Relaxed structures from a DFT study of interstitial H in amorphous In-Ga-Zn oxide (In:Ga:Zn = 1:3:6)

They can include metastable forms and reference structures, such as a clean host or a free molecule. Learned potentials proposed many of the starting structures, and made any amorphous part.

A periodic cell (Ga21HIn7O84Zn42, charge +1), relaxed in r2SCAN:
155
Lattice="12.4726 0 0 0 12.4726 0 0 0 12.4726" pbc="T T T"
O 5.889 6.02 0.023
O 7.077 8.604 0.049
Zn 1.924 2.076 0.197
O 11.945 5.737 0.219
O 2.67 5.861 0.155
O 5.717 11.513 0.221
Ga 2.534 9.344 0.334
Zn 9.618 11.939 0.373
Ga 10.032 6.296 0.496
O 8.175 0.852 0.566
Zn 12.14 8.876 0.58
Ga 8.84 8.98 0.701
O 11.751 10.813 0.683
O 3.508 0.904 0.864
O 11.104 2.49 1.005
O 7.349 3.746 1.263
In 9.064 2.681 1.354
O 4.67 3.679 1.496
Zn 12.046 0.74 1.589
Zn 2.986 4.738 1.633
Zn 6.561 7.351 1.635
Zn 6.933 12.29 1.626
O 1.518 3.352 1.713
O 8.644 7.259 1.653
In 12.027 4.334 1.821
O 9.973 4.9 1.793
O 1.97 9.674 2.048
Zn 2.332 11.68 1.962
Ga 4.348 1.968 2.112
O 9.156 10.164 2.053
O 10.356 0.049 2.213
O 11.601 8.779 2.406
Ga 10.985 10.577 2.411
Ga 6.149 4.352 2.481
O 5.966 1.289 2.564
O 5.243 8.516 2.652
O 1.058 0.446 2.765
O 0.437 6.019 3.09
O 6.382 6.025 3.088
Zn 9.008 6.071 3.147
O 6.723 11.097 3.081
O 3.513 5.267 3.427
Ga 5.174 10.176 3.369
O 3.705 11.291 3.386
In 1.217 2.301 3.626
Ga 12.004 7.557 3.613
O 3.406 2.045 3.749
Zn 4.741 6.959 3.723
Zn 2.216 8.989 3.743
Zn 8.169 9.962 3.7
O 8.566 1.892 3.812
O 11.768 3.35 3.752
Ga 6.722 1.864 4.139
O 11.127 10.969 4.184
In 9.86 0.169 4.288
O 6.008 3.596 4.26
Zn 2.002 6.074 4.266
O 10.604 6.686 4.437
O 8.591 4.777 4.48
Zn 3.928 0.279 4.59
Zn 4.043 3.76 4.553
Zn 9.723 3.232 4.707
O 3.138 7.668 4.726
O 7.919 8.406 4.749
Zn 11.716 5.059 4.84
O 0.581 8.457 4.908
O 5.471 10.068 5.3
O 8.441 11.39 5.282
O 5.745 0.909 5.417
Zn 12.021 10.016 5.529
In 6.997 5.318 5.573
Zn 9.498 7.708 5.643
O 5.697 6.941 5.684
Zn 6.623 11.671 5.717
O 1.298 2.487 5.75
O 0.878 5.537 5.871
O 10.58 1.094 5.961
Ga 6.493 8.622 5.967
O 10.723 4.026 6.246
O 3.493 4.458 6.251
O 3.262 12.193 6.409
Zn 11.813 2.494 6.512
Zn 3.953 7.193 6.468
O 10.476 9.161 6.51
Zn 0.845 7.383 6.633
Zn 1.498 0.491 6.681
Ga 1.748 4.087 6.709
Zn 8.975 10.429 6.84
O 0.341 11.299 6.768
Zn 4.247 10.492 6.926
O 8.61 6.502 7.024
Zn 4.786 0.788 7.272
O 6.462 4.46 7.354
O 7.548 9.18 7.419
Zn 11.227 12.414 7.424
Zn 9.767 5.069 7.492
O 4.783 8.726 7.508
Zn 4.705 3.785 7.56
O 2.522 6.933 7.719
O 5.77 11.641 7.674
O 0.125 1.347 7.845
O 0.209 8.492 8.034
H 2.667 7.732 8.265
Ga 11.045 9.31 8.325
Zn 1.18 10.599 8.306
O 4.155 2.118 8.363
Ga 8.213 7.748 8.377
O 10.109 11.105 8.351
O 1.434 4 8.504
Zn 6.276 5.214 9.145
O 10.302 4.718 9.243
O 9.748 8.268 9.197
Ga 5.127 8.328 9.273
O 2.497 9.62 9.252
Zn 2.777 5.613 9.383
O 6.781 7.165 9.445
In 1.21 1.932 9.539
Ga 6.064 11.582 9.496
O 4.425 4.481 9.564
Zn 12.241 4.723 9.618
O 1.315 12.221 9.659
Zn 1.02 8.382 9.906
O 7.544 0.06 9.969
O 3.99 7.146 10.02
Ga 4.328 2.697 10.127
O 0.985 6.235 10.143
O 11.95 9.84 10.132
Zn 9.281 11.691 10.075
O 5.814 9.831 10.165
Zn 2.914 11.187 10.319
O 4.489 12.295 10.268
O 7.238 4.1 10.38
O 12.219 3.023 10.547
Ga 9.066 4.35 10.558
Zn 10.248 9.13 10.846
O 2.723 2.354 10.918
O 10.629 0.218 11.135
Zn 7.648 1.557 11.22
In 0.116 11.583 11.34
O 5.594 2.087 11.43
Zn 7.283 6.854 11.415
O 9.337 2.747 11.458
O 8.971 5.922 11.518
Ga 11.162 1.984 11.605
O 9.054 10.4 11.715
Zn 4.221 6.803 11.909
Ga 4.731 0.452 11.986
Ga 1.045 6.349 11.998
O 1.181 8.253 12.03
Zn 6.274 4.085 12.131
Ga 5.721 9.784 12.058
O 2.18 11.038 12.168
O 0.383 1.005 12.269
O 4.205 8.783 12.38
O 10.403 8.102 12.453

A periodic cell (Ga21HIn7O84Zn42, charge +1), relaxed in HSE06:
155
Lattice="12.4726 0 0 0 12.4726 0 0 0 12.4726" pbc="T T T"
O 5.907 6.039 0.013
O 7.1 8.618 0.051
Zn 1.934 2.066 0.166
O 11.963 5.738 0.224
O 2.684 5.897 0.169
O 5.748 11.527 0.197
Ga 2.538 9.338 0.328
Zn 9.622 11.955 0.384
Ga 10.054 6.306 0.493
O 8.191 0.886 0.562
Zn 12.162 8.889 0.632
Ga 8.86 8.983 0.705
O 11.756 10.826 0.709
O 3.531 0.918 0.834
O 11.114 2.503 0.99
In 9.09 2.76 1.233
O 7.35 3.751 1.264
O 4.682 3.681 1.495
Zn 12.034 0.751 1.612
Zn 2.995 4.739 1.62
Zn 6.583 7.346 1.641
O 8.663 7.253 1.647
Zn 6.934 12.316 1.622
O 1.545 3.351 1.671
In 12.058 4.339 1.816
O 9.993 4.894 1.772
O 1.958 9.645 2.037
Zn 2.304 11.654 1.958
Ga 4.35 1.971 2.092
O 9.159 10.164 2.058
O 10.345 0.056 2.24
O 11.591 8.796 2.445
Ga 10.974 10.591 2.432
Ga 6.15 4.34 2.487
O 5.96 1.297 2.563
O 5.26 8.513 2.651
O 1.067 0.452 2.762
O 6.375 6.011 3.088
Zn 9.031 6.042 3.14
O 0.45 6.054 3.06
O 6.715 11.101 3.067
O 3.502 5.267 3.422
Ga 5.178 10.171 3.362
O 3.693 11.26 3.376
In 1.256 2.309 3.595
Ga 12 7.551 3.625
O 3.413 2.037 3.728
O 11.891 3.369 3.717
Zn 4.728 6.959 3.704
Zn 2.189 8.994 3.749
Zn 8.157 9.971 3.698
O 8.504 1.841 3.977
Ga 6.671 1.845 4.16
O 11.132 10.995 4.199
In 9.839 0.162 4.308
O 5.996 3.59 4.259
Zn 1.989 6.072 4.26
O 10.61 6.662 4.436
Zn 4.033 3.761 4.536
O 8.563 4.794 4.51
Zn 3.9 0.255 4.575
O 3.128 7.669 4.711
O 7.928 8.402 4.739
Zn 11.703 5.013 4.818
Zn 9.528 3.182 4.912
O 0.569 8.454 4.923
O 5.476 10.058 5.293
O 8.43 11.375 5.29
O 5.698 0.882 5.415
Zn 12.005 10.013 5.54
In 6.957 5.333 5.559
Zn 9.494 7.688 5.638
O 1.308 2.47 5.733
O 5.69 6.955 5.678
Zn 6.616 11.669 5.726
O 0.865 5.52 5.863
Ga 6.507 8.619 5.944
O 10.543 1.1 5.976
O 10.707 3.995 6.24
O 3.486 4.428 6.242
Zn 11.842 2.46 6.44
O 3.245 12.171 6.4
Zn 3.94 7.247 6.452
O 10.462 9.148 6.511
Zn 0.826 7.363 6.645
Zn 1.479 0.454 6.672
Ga 1.744 4.071 6.692
Zn 8.964 10.414 6.848
O 0.31 11.281 6.803
Zn 4.255 10.489 6.924
O 8.627 6.505 7.042
Zn 4.76 0.768 7.261
O 6.463 4.467 7.335
O 7.538 9.163 7.41
Zn 11.209 12.425 7.437
Zn 9.785 5.071 7.493
O 4.773 8.73 7.52
Zn 4.706 3.788 7.553
O 2.521 6.947 7.715
O 5.768 11.637 7.679
O 0.132 1.341 7.833
O 0.161 8.437 8.06
H 2.663 7.748 8.253
Ga 11.025 9.296 8.318
O 4.196 2.116 8.358
Ga 8.215 7.75 8.377
Zn 1.095 10.625 8.396
O 10.098 11.097 8.351
O 1.425 3.987 8.482
Zn 6.287 5.207 9.133
O 10.321 4.736 9.243
O 9.727 8.294 9.215
Ga 5.146 8.326 9.271
O 2.465 9.63 9.259
Zn 2.796 5.633 9.379
O 6.791 7.162 9.444
In 1.204 1.938 9.515
O 4.432 4.48 9.55
Ga 6.064 11.578 9.495
Zn 12.264 4.717 9.616
O 1.3 12.242 9.694
Zn 1.021 8.369 9.902
O 7.545 0.054 9.96
O 4.007 7.156 10.02
Ga 4.328 2.698 10.11
O 11.966 9.875 10.117
Zn 9.285 11.684 10.083
O 1.007 6.222 10.159
O 5.83 9.828 10.164
Zn 2.899 11.188 10.333
O 4.489 12.276 10.27
O 7.261 4.114 10.376
O 12.226 3.008 10.533
Ga 9.084 4.369 10.545
O 2.718 2.356 10.88
Zn 10.286 9.137 10.86
O 10.632 0.224 11.144
Zn 7.648 1.552 11.204
O 5.595 2.092 11.407
O 9.356 2.764 11.439
Zn 7.306 6.871 11.416
In 0.114 11.59 11.37
O 8.992 5.926 11.522
Ga 11.19 1.976 11.602
O 9.083 10.405 11.724
Zn 4.234 6.826 11.912
Ga 4.749 0.457 11.97
Ga 1.059 6.359 12.008
O 1.174 8.258 12.037
Zn 6.285 4.111 12.125
Ga 5.742 9.791 12.056
O 2.173 11.035 12.186
O 0.377 1.001 12.287
O 4.217 8.81 12.38
O 10.428 8.111 12.467

A periodic cell (Ga21HIn7O84Zn42, charge +1), relaxed in r2SCAN:
155
Lattice="12.4726 0 0 0 12.4726 0 0 0 12.4726" pbc="T T T"
O 5.883 6.03 0.046
Zn 1.908 2.162 0.093
O 7.091 8.603 0.052
O 11.962 5.793 0.2
Ga 2.496 9.358 0.233
O 5.68 11.491 0.225
O 2.691 5.948 0.253
Zn 9.582 11.962 0.385
Ga 10.043 6.308 0.488
Zn 12.122 8.74 0.496
O 8.149 0.863 0.559
O 11.743 10.671 0.612
Ga 8.857 8.983 0.689
O 3.412 0.861 0.837
O 11.105 2.492 1.119
O 7.339 3.74 1.267
In 9.047 2.664 1.441
O 4.676 3.686 1.488
Zn 6.92 12.275 1.586
Zn 12.079 0.812 1.675
O 1.565 3.34 1.695
Zn 2.998 4.748 1.667
Zn 6.633 7.305 1.658
O 8.698 7.276 1.674
In 12.084 4.373 1.827
O 10.033 4.933 1.805
Ga 4.287 1.969 2.029
O 1.988 9.671 1.97
Zn 2.364 11.654 1.988
O 9.215 10.133 2.063
O 10.419 12.441 2.16
O 11.632 8.738 2.356
Ga 11.056 10.535 2.386
O 5.837 1.176 2.538
Ga 6.159 4.343 2.501
O 5.311 8.442 2.679
O 1.068 0.346 2.798
O 0.583 6.114 2.926
O 6.808 11.057 3.046
O 6.505 5.987 3.154
Zn 9.098 6.049 3.17
Ga 5.291 10.109 3.382
O 3.717 11.097 3.437
O 3.653 5.255 3.465
O 8.518 1.83 3.569
Ga 12.123 7.561 3.581
O 3.396 1.973 3.693
In 1.219 2.222 3.664
Zn 2.416 9.071 3.701
Zn 8.228 9.901 3.708
O 11.915 3.431 3.757
Zn 4.846 6.936 3.82
Ga 6.717 1.799 4.034
Zn 2.09 6.107 4.122
In 9.777 0.117 4.173
O 6.039 3.534 4.24
O 11.19 10.997 4.185
O 10.727 6.705 4.447
Zn 4.052 0.225 4.466
Zn 4.061 3.667 4.518
O 8.723 4.696 4.494
Zn 9.793 3.151 4.826
O 3.185 7.689 4.794
O 8.044 8.354 4.779
Zn 11.741 5.044 4.899
O 0.672 8.522 4.876
O 5.635 10.001 5.291
O 5.819 0.825 5.357
O 8.546 11.309 5.353
In 7.103 5.281 5.544
Zn 12.008 9.976 5.511
O 10.258 1.458 5.671
O 1.059 1.814 5.694
O 0.989 5.556 5.692
O 5.774 6.894 5.728
Zn 9.617 7.686 5.691
Zn 6.733 11.629 5.818
Ga 6.614 8.557 6.008
Zn 1.531 0.145 6.302
O 3.43 3.789 6.273
O 10.881 4.043 6.348
O 3.363 12.054 6.275
Zn 1.153 7.382 6.491
Zn 4.028 7.153 6.589
Zn 12.119 2.623 6.742
O 10.641 9.137 6.679
Zn 4.297 10.421 6.801
O 0.567 11.023 6.944
Ga 1.972 4.611 6.961
O 8.703 6.462 6.992
Zn 9.079 10.367 7.001
Zn 4.754 0.722 7.174
O 6.588 4.376 7.316
Zn 10.122 0.76 7.363
H 1.219 10.451 7.39
Zn 4.865 3.668 7.503
Zn 9.831 5.034 7.53
O 4.792 8.697 7.486
O 7.662 9.088 7.463
O 2.709 6.226 7.598
O 5.79 11.596 7.663
O 11.879 1.228 8.126
O 0.468 7.998 8.139
O 0.913 3.705 8.153
O 9.817 11.642 8.297
O 4.494 2.03 8.413
Ga 8.244 7.613 8.429
Ga 11.343 8.786 8.38
Zn 11.961 11.743 8.624
Zn 6.432 5.048 9.145
O 2.797 9.706 9.119
O 9.833 8.116 9.219
O 10.266 4.678 9.306
Ga 4.441 8.808 9.294
In 0.989 1.97 9.485
Zn 3.023 5.632 9.509
O 6.972 6.879 9.497
Ga 5.993 11.648 9.496
O 4.52 4.432 9.586
Zn 12.193 4.713 9.646
Zn 1.666 8.14 9.693
O 1.108 12.335 9.674
O 11.729 10.07 9.753
O 7.415 0.172 10.033
Ga 4.322 2.627 10.128
O 3.709 7.352 10.139
O 5.745 9.87 10.146
Zn 2.74 11.34 10.088
O 1.162 5.953 10.154
Zn 9.158 11.86 10.161
O 4.394 12.327 10.25
O 7.259 3.839 10.45
Ga 9.065 4.3 10.643
O 12.238 3.094 10.72
Zn 10.17 9.281 10.747
O 2.624 2.4 10.768
O 10.654 0.222 11.18
Zn 7.542 1.71 11.248
Zn 7.278 6.868 11.405
O 5.466 2.071 11.54
In 0.139 11.616 11.477
O 9.384 2.731 11.558
O 8.913 5.84 11.608
Ga 11.161 2 11.707
O 8.987 10.456 11.702
O 1.186 8.248 11.847
Ga 4.66 0.388 11.99
Ga 1.088 6.324 11.966
Zn 4.241 6.875 11.998
Ga 5.742 9.778 12.034
O 2.157 11.019 11.996
Zn 6.213 4.089 12.168
O 10.354 8.122 12.323
O 0.376 1.029 12.353
O 4.21 8.827 12.411

A periodic cell (Ga21HIn7O84Zn42, charge +1), relaxed in HSE06:
155
Lattice="12.4726 0 0 0 12.4726 0 0 0 12.4726" pbc="T T T"
O 5.899 6.043 0.044
O 7.096 8.619 0.036
Zn 1.911 2.155 0.081
O 11.982 5.781 0.198
Ga 2.495 9.363 0.233
O 5.674 11.494 0.201
O 2.702 5.95 0.257
Zn 9.592 11.939 0.393
Ga 10.059 6.31 0.498
Zn 12.127 8.755 0.528
O 8.147 0.837 0.551
O 11.742 10.688 0.63
Ga 8.859 8.979 0.684
O 3.427 0.881 0.82
O 11.07 2.507 1.116
O 7.361 3.731 1.282
In 9.024 2.599 1.442
O 4.694 3.688 1.493
Zn 6.894 12.263 1.574
Zn 12.059 0.831 1.682
O 1.567 3.341 1.679
Zn 3.005 4.739 1.665
Zn 6.635 7.304 1.656
O 8.686 7.289 1.668
In 12.09 4.375 1.825
O 10.07 4.98 1.829
Ga 4.294 1.974 2.019
O 1.994 9.662 1.971
O 9.223 10.142 2.046
Zn 2.348 11.643 2.001
O 10.409 12.453 2.184
O 11.639 8.757 2.386
Ga 11.052 10.546 2.4
O 5.836 1.176 2.531
Ga 6.173 4.337 2.506
O 5.308 8.434 2.679
O 1.066 0.363 2.784
O 0.587 6.127 2.926
O 6.799 11.041 3.031
O 6.496 5.979 3.154
Zn 9.104 6.059 3.175
Ga 5.287 10.098 3.374
O 3.727 11.096 3.431
O 3.643 5.243 3.468
O 8.514 1.823 3.564
Ga 12.121 7.556 3.589
O 3.4 1.973 3.678
In 1.236 2.223 3.652
O 11.966 3.432 3.737
Zn 2.395 9.055 3.702
Zn 8.235 9.911 3.694
Zn 4.838 6.925 3.812
Ga 6.715 1.796 4.022
Zn 2.085 6.099 4.129
In 9.785 0.122 4.193
O 6.043 3.524 4.235
O 11.199 11.015 4.193
Zn 4.065 0.226 4.452
Zn 4.068 3.662 4.518
O 8.702 4.708 4.507
O 10.738 6.699 4.457
O 8.074 8.347 4.749
O 3.184 7.68 4.785
Zn 9.731 3.149 4.869
Zn 11.746 5.024 4.885
O 0.67 8.516 4.884
O 5.833 0.819 5.342
O 5.653 9.987 5.281
O 8.55 11.302 5.339
Zn 12.012 9.979 5.513
In 7.095 5.288 5.553
O 10.19 1.457 5.696
O 1.048 1.795 5.67
O 0.987 5.544 5.697
O 5.787 6.907 5.728
Zn 9.628 7.681 5.699
Zn 6.739 11.625 5.804
Ga 6.654 8.55 5.961
Zn 1.542 0.138 6.293
O 3.427 3.771 6.274
O 10.877 4.032 6.337
O 3.376 12.063 6.264
Zn 1.137 7.362 6.501
Zn 4.029 7.18 6.579
Zn 12.132 2.621 6.734
O 10.643 9.144 6.678
Zn 4.328 10.431 6.781
Ga 1.978 4.605 6.958
O 8.716 6.459 6.994
Zn 9.083 10.372 7.001
O 0.57 11.027 6.95
Zn 4.772 0.723 7.159
O 6.58 4.387 7.307
Zn 10.109 0.793 7.408
O 7.663 9.073 7.434
H 1.211 10.456 7.401
Zn 4.856 3.671 7.513
Zn 9.843 5.027 7.533
O 4.734 8.717 7.505
O 2.716 6.218 7.58
O 5.804 11.6 7.657
O 11.88 1.233 8.124
O 0.921 3.698 8.149
O 0.444 7.978 8.142
O 9.816 11.645 8.3
O 4.558 2.018 8.417
Ga 8.242 7.612 8.418
Ga 11.334 8.788 8.376
Zn 11.954 11.742 8.634
Zn 6.431 5.05 9.143
O 9.825 8.122 9.208
O 2.751 9.702 9.178
O 10.266 4.685 9.312
Ga 4.398 8.823 9.305
In 0.969 1.975 9.488
Zn 3.027 5.655 9.495
O 6.998 6.87 9.498
Ga 5.981 11.65 9.49
O 4.509 4.424 9.562
Zn 12.196 4.717 9.662
Zn 1.625 8.143 9.713
O 11.73 10.058 9.745
O 1.081 12.35 9.7
O 7.411 0.158 10.026
Ga 4.319 2.626 10.114
O 3.721 7.348 10.147
O 5.72 9.878 10.138
Zn 2.716 11.352 10.114
O 1.164 5.964 10.165
Zn 9.153 11.839 10.168
O 4.384 12.323 10.246
O 7.265 3.857 10.456
O 2.619 2.391 10.742
O 12.221 3.084 10.714
Ga 9.07 4.302 10.65
Zn 10.194 9.251 10.753
O 10.652 0.221 11.188
Zn 7.54 1.702 11.229
Zn 7.301 6.872 11.405
O 5.465 2.072 11.522
O 9.371 2.719 11.54
In 0.13 11.64 11.503
O 8.934 5.835 11.621
Ga 11.145 2.002 11.71
O 9.009 10.439 11.691
O 1.183 8.247 11.872
Ga 4.664 0.398 11.975
Ga 1.102 6.326 11.977
Zn 4.247 6.884 12.007
Ga 5.739 9.78 12.02
O 2.133 11.026 12.019
Zn 6.243 4.105 12.177
O 10.37 8.119 12.343
O 0.358 1.047 12.365
O 4.206 8.842 12.411

A periodic cell (Ga21HIn7O84Zn42, charge +1), relaxed in r2SCAN:
155
Lattice="12.4726 0 0 0 12.4726 0 0 0 12.4726" pbc="T T T"
Zn 1.903 2.171 0.11
O 5.889 6.019 0.085
O 7.067 8.595 0.068
O 11.951 5.765 0.178
O 2.686 5.881 0.188
O 5.665 11.497 0.231
Ga 2.495 9.372 0.259
Zn 9.549 11.956 0.356
Ga 10.034 6.303 0.498
Zn 12.111 8.743 0.488
O 8.123 0.86 0.553
O 11.728 10.668 0.592
Ga 8.84 8.97 0.667
O 3.41 0.877 0.838
O 11.093 2.506 1.13
O 7.347 3.744 1.278
In 9.034 2.636 1.45
O 4.679 3.685 1.503
Zn 6.906 12.267 1.592
Zn 12.062 0.818 1.678
O 1.562 3.34 1.716
Zn 2.998 4.735 1.653
Zn 6.624 7.308 1.697
O 8.681 7.278 1.681
In 12.082 4.372 1.84
O 10.04 4.946 1.819
Ga 4.284 1.967 2.043
O 1.954 9.648 1.983
O 9.157 10.166 2.007
Zn 2.326 11.642 1.957
O 10.393 12.457 2.134
O 11.537 8.719 2.314
Ga 11.001 10.531 2.345
O 5.835 1.176 2.54
Ga 6.165 4.345 2.508
O 5.255 8.414 2.717
O 1.051 0.34 2.797
O 0.573 6.149 2.887
O 6.769 11.029 3.027
O 6.504 5.979 3.194
Zn 9.102 6.046 3.179
Ga 5.26 10.095 3.399
O 3.676 11.072 3.447
O 3.649 5.278 3.454
O 8.5 1.828 3.583
Ga 12.101 7.59 3.554
O 3.392 1.977 3.704
In 1.213 2.2 3.697
Zn 2.393 9.115 3.739
Zn 8.221 9.915 3.691
O 11.936 3.442 3.78
Zn 4.813 6.923 3.865
Ga 6.696 1.79 4.05
Zn 2.059 6.075 4.085
O 11.065 10.938 4.145
In 9.752 0.117 4.16
O 6.028 3.532 4.247
O 10.728 6.703 4.432
Zn 4.008 0.213 4.482
Zn 4.049 3.672 4.517
O 8.738 4.68 4.506
Zn 9.805 3.132 4.847
O 8.043 8.36 4.758
O 0.637 8.608 4.789
Zn 11.725 5.057 4.919
O 3.095 7.688 4.906
O 5.622 9.989 5.304
O 8.494 11.322 5.337
O 5.786 0.827 5.365
In 7.098 5.269 5.53
Zn 12.027 10.104 5.51
O 10.291 1.43 5.665
O 1.112 1.764 5.726
O 0.965 5.62 5.698
O 5.775 6.903 5.741
Zn 9.615 7.681 5.669
Zn 6.696 11.64 5.85
Ga 6.633 8.564 5.997
Zn 1.443 0.013 6.305
O 3.432 3.938 6.263
Zn 1.367 7.5 6.295
O 3.347 12.036 6.267
O 10.903 4.019 6.362
O 10.625 9.129 6.629
Zn 12.159 2.597 6.734
Zn 4.087 7.109 6.671
Zn 4.262 10.409 6.795
O 0.488 10.99 6.931
Ga 1.943 4.682 6.975
O 8.707 6.445 6.973
Zn 9.064 10.377 6.956
Zn 4.684 0.699 7.196
O 6.567 4.385 7.309
Zn 10.18 0.718 7.362
Zn 4.844 3.666 7.499
Zn 9.825 5.009 7.518
O 4.761 8.714 7.525
O 7.674 9.071 7.462
O 2.662 6.3 7.635
O 5.765 11.597 7.678
H 0.989 9.337 7.79
O 0.66 8.414 7.964
O 11.876 1.271 8.175
O 0.919 3.756 8.178
Ga 11.308 8.929 8.324
O 9.83 11.599 8.277
O 4.418 2.041 8.398
Ga 8.284 7.596 8.416
Zn 12.106 11.731 8.522
Zn 6.431 5.056 9.14
O 9.914 8.075 9.179
O 10.251 4.702 9.307
Ga 4.472 8.8 9.34
O 2.812 9.661 9.298
In 0.985 1.996 9.502
Zn 3.024 5.634 9.518
O 7.016 6.875 9.499
Ga 6.001 11.651 9.505
O 4.514 4.431 9.574
Zn 12.177 4.728 9.641
O 1.125 12.359 9.709
Zn 1.733 8.112 9.816
O 11.75 10.068 9.757
O 7.429 0.174 10.024
Ga 4.311 2.63 10.124
O 1.121 6.088 10.107
Zn 2.739 11.357 10.136
Zn 9.181 11.852 10.124
O 3.8 7.299 10.16
O 5.771 9.877 10.166
O 4.399 12.339 10.257
O 7.252 3.846 10.448
Ga 9.056 4.307 10.646
O 12.243 3.135 10.744
Zn 10.186 9.252 10.733
O 2.617 2.429 10.784
O 10.638 0.24 11.189
Zn 7.549 1.709 11.235
Zn 7.262 6.861 11.418
O 5.465 2.083 11.532
In 0.113 11.642 11.47
O 9.377 2.738 11.559
O 8.9 5.837 11.622
Ga 11.156 2.02 11.712
O 8.987 10.436 11.656
O 1.196 8.239 11.885
Ga 4.662 0.405 11.997
Ga 1.069 6.315 11.972
Zn 4.251 6.866 12.035
Ga 5.735 9.784 12.049
O 2.139 11.048 12.06
Zn 6.218 4.078 12.176
O 10.342 8.106 12.31
O 0.363 1.051 12.357
O 4.201 8.827 12.424

A periodic cell (Ga21HIn7O84Zn42, charge +1), relaxed in HSE06:
155
Lattice="12.4726 0 0 0 12.4726 0 0 0 12.4726" pbc="T T T"
O 7.077 8.615 0.05
Zn 1.908 2.166 0.083
O 5.911 6.033 0.086
O 11.98 5.739 0.156
O 2.703 5.889 0.192
O 5.658 11.498 0.206
Ga 2.499 9.367 0.26
Zn 9.561 11.924 0.366
O 8.117 0.819 0.539
Ga 10.066 6.311 0.504
Zn 12.129 8.77 0.544
O 11.727 10.697 0.625
Ga 8.846 8.968 0.671
O 3.429 0.909 0.808
O 11.046 2.528 1.124
O 7.385 3.735 1.299
In 9.003 2.535 1.46
O 4.707 3.691 1.509
Zn 3.013 4.728 1.646
Zn 6.877 12.246 1.581
Zn 12.036 0.848 1.687
O 1.573 3.342 1.685
Zn 6.627 7.303 1.697
O 8.663 7.299 1.679
In 12.099 4.376 1.832
O 10.106 5.03 1.855
Zn 2.282 11.617 1.94
Ga 4.29 1.977 2.027
O 1.944 9.62 1.98
O 9.162 10.187 1.994
O 10.372 0.014 2.165
O 11.524 8.745 2.359
Ga 10.995 10.554 2.373
O 5.835 1.177 2.523
Ga 6.19 4.334 2.518
O 5.249 8.399 2.715
O 1.048 0.356 2.773
O 0.583 6.176 2.87
O 6.749 11.008 3.017
O 6.491 5.968 3.204
Zn 9.119 6.07 3.187
Ga 5.247 10.075 3.392
O 3.665 11.048 3.44
O 3.634 5.26 3.461
O 8.485 1.815 3.586
Ga 12.101 7.588 3.562
O 3.398 1.973 3.684
In 1.236 2.197 3.68
Zn 2.378 9.114 3.745
Zn 8.22 9.924 3.675
O 12.011 3.45 3.753
Zn 4.8 6.907 3.855
Ga 6.682 1.779 4.037
Zn 2.05 6.073 4.081
In 9.756 0.126 4.192
O 6.029 3.518 4.245
O 11.095 10.986 4.159
Zn 4 0.2 4.458
Zn 4.053 3.666 4.519
O 8.712 4.7 4.516
O 10.747 6.697 4.452
O 8.077 8.351 4.726
O 0.637 8.602 4.799
Zn 9.704 3.133 4.918
Zn 11.73 5.03 4.9
O 3.089 7.677 4.896
O 5.785 0.809 5.34
O 5.631 9.97 5.295
O 8.493 11.311 5.323
In 7.085 5.287 5.532
Zn 12.028 10.097 5.516
O 10.195 1.437 5.709
O 1.086 1.739 5.694
O 0.966 5.601 5.696
O 5.783 6.922 5.741
Zn 9.631 7.676 5.681
Zn 6.694 11.631 5.832
Ga 6.674 8.556 5.944
Zn 1.445 0.003 6.297
O 3.417 3.867 6.269
O 10.892 4.008 6.348
Zn 1.351 7.474 6.3
O 3.351 12.049 6.253
O 10.622 9.138 6.63
Zn 12.164 2.592 6.72
Zn 4.08 7.154 6.656
Zn 4.283 10.425 6.781
O 0.494 10.983 6.939
Ga 1.949 4.665 6.965
O 8.723 6.447 6.976
Zn 9.064 10.383 6.958
Zn 4.695 0.705 7.167
O 6.562 4.41 7.296
Zn 10.164 0.746 7.422
O 7.673 9.056 7.431
Zn 4.843 3.674 7.504
Zn 9.838 5.008 7.524
O 2.674 6.277 7.608
O 4.681 8.741 7.553
O 5.773 11.6 7.666
H 0.97 9.33 7.774
O 0.647 8.41 7.952
O 11.889 1.264 8.164
O 0.92 3.747 8.17
Ga 11.303 8.934 8.32
O 9.832 11.592 8.285
O 4.559 2.024 8.41
Ga 8.284 7.597 8.407
Zn 12.117 11.718 8.533
Zn 6.429 5.064 9.136
O 9.911 8.078 9.166
O 10.253 4.709 9.314
Ga 4.421 8.822 9.36
O 2.764 9.665 9.382
In 0.963 1.998 9.5
O 4.503 4.428 9.543
Zn 3.031 5.663 9.498
O 7.046 6.87 9.505
Ga 5.986 11.658 9.492
Zn 12.181 4.733 9.659
O 1.098 12.37 9.747
Zn 1.683 8.124 9.841
O 11.757 10.049 9.757
O 7.427 0.153 10.014
Ga 4.319 2.634 10.107
O 1.124 6.105 10.113
Zn 9.177 11.82 10.136
O 3.811 7.3 10.167
O 5.746 9.889 10.154
Zn 2.715 11.376 10.182
O 4.389 12.336 10.255
O 7.258 3.877 10.454
O 2.616 2.419 10.741
O 12.224 3.12 10.731
Ga 9.063 4.311 10.655
Zn 10.218 9.209 10.744
O 10.633 0.236 11.202
Zn 7.55 1.698 11.206
Zn 7.293 6.867 11.423
O 5.475 2.089 11.513
O 9.358 2.717 11.53
In 0.1 11.668 11.502
O 8.931 5.835 11.638
O 9.017 10.41 11.645
Ga 11.135 2.023 11.713
O 1.188 8.24 11.915
Ga 4.676 0.42 11.981
Ga 1.089 6.318 11.979
Zn 4.265 6.872 12.037
Ga 5.737 9.787 12.031
O 2.115 11.06 12.111
Zn 6.259 4.095 12.191
O 10.37 8.107 12.344
O 0.341 1.074 12.37
O 4.203 8.841 12.42
